Relaxed structures: P4/mmm PdHg(110) on Fm-3m Cu(111)

2 cells of PdHg(110) on 6 of Cu(111), with [1-10] along [1-21]; the film is strained by +2.0% and −0.1% in the plane and −1.0% along its normal. The learned potential PET-MAD placed the film on the substrate, for up to three pairs of terminations. DFT then relaxed up to 6 Å on each side of the interface, with the rest of the substrate held and the rest of the film rigid, and the same atoms of each slab alone.

The interface (36 Cu, 12 Hg and 12 Pd atoms), relaxed in r2SCAN+rVV10:
60
Lattice="0 4.3716 0 -7.5718 0 0 0 0 38.4" pbc="T T F"
Cu -6.309 0.724 7.63
Cu -3.785 0.724 7.63
Cu -1.261 0.724 7.63
Cu -5.047 2.909 7.63
Cu -2.523 2.909 7.63
Cu 0.001 2.909 7.63
Cu -5.048 1.452 9.658
Cu -2.524 1.452 9.658
Cu 0 1.452 9.658
Cu -6.31 3.638 9.658
Cu -3.786 3.638 9.658
Cu -1.262 3.638 9.658
Cu -7.567 0.002 11.69
Cu -5.043 0.002 11.69
Cu -2.519 0.002 11.69
Cu -6.305 2.188 11.69
Cu -3.781 2.188 11.69
Cu -1.257 2.188 11.69
Cu -6.303 0.746 13.729
Cu -3.783 0.747 13.728
Cu -1.258 0.745 13.735
Cu -7.563 2.931 13.742
Cu -5.042 2.933 13.734
Cu -2.524 2.931 13.74
Cu -7.565 1.445 15.788
Cu -5.043 1.465 15.77
Cu -2.522 1.451 15.787
Cu -1.258 3.626 15.784
Cu -6.299 3.652 15.781
Cu -3.786 3.657 15.776
Cu -5.042 0.058 17.833
Cu -6.292 2.2 17.811
Cu -3.798 2.227 17.808
Cu -2.502 4.32 17.813
Cu -0.013 4.294 17.814
Cu -1.256 2.095 17.852
Hg -7.05 1.089 20.058
Hg -3.263 1.06 20.055
Pd -5.147 3.194 20.073
Pd -1.364 3.326 20.092
Pd -5.152 1.071 22.225
Pd -1.367 1.087 22.227
Hg -7.039 3.268 22.156
Hg -3.261 3.26 22.157
Hg -7.045 1.081 24.295
Hg -3.259 1.079 24.296
Pd -5.151 3.265 24.301
Pd -1.365 3.268 24.299
Pd -5.152 1.081 26.407
Pd -1.366 1.081 26.407
Hg -7.044 3.267 26.415
Hg -3.258 3.267 26.415
Hg -7.047 1.082 28.502
Hg -3.261 1.082 28.502
Pd -5.153 3.269 28.53
Pd -1.367 3.269 28.53
Pd -5.157 1.084 30.485
Pd -1.371 1.084 30.485
Hg -7.047 3.267 30.822
Hg -3.261 3.267 30.822

The strained slab of P4/mmm PdHg(110) alone (12 Hg and 12 Pd atoms), relaxed in r2SCAN+rVV10:
24
Lattice="0 4.3716 0 -7.5718 0 0 0 0 24" pbc="T T F"
Hg -7.041 1.091 6.566
Hg -3.256 1.091 6.567
Pd -5.15 3.278 6.92
Pd -1.363 3.276 6.92
Pd -5.15 1.091 8.834
Pd -1.363 1.09 8.832
Hg -7.042 3.276 8.872
Hg -3.256 3.276 8.871
Hg -7.042 1.092 10.938
Hg -3.255 1.092 10.937
Pd -5.148 3.277 10.943
Pd -1.363 3.279 10.944
Pd -5.147 1.092 13.054
Pd -1.361 1.092 13.054
Hg -7.039 3.278 13.062
Hg -3.253 3.278 13.062
Hg -7.042 1.093 15.148
Hg -3.256 1.093 15.148
Pd -5.148 3.28 15.177
Pd -1.362 3.28 15.177
Pd -5.152 1.095 17.131
Pd -1.366 1.095 17.131
Hg -7.042 3.278 17.469
Hg -3.256 3.278 17.469
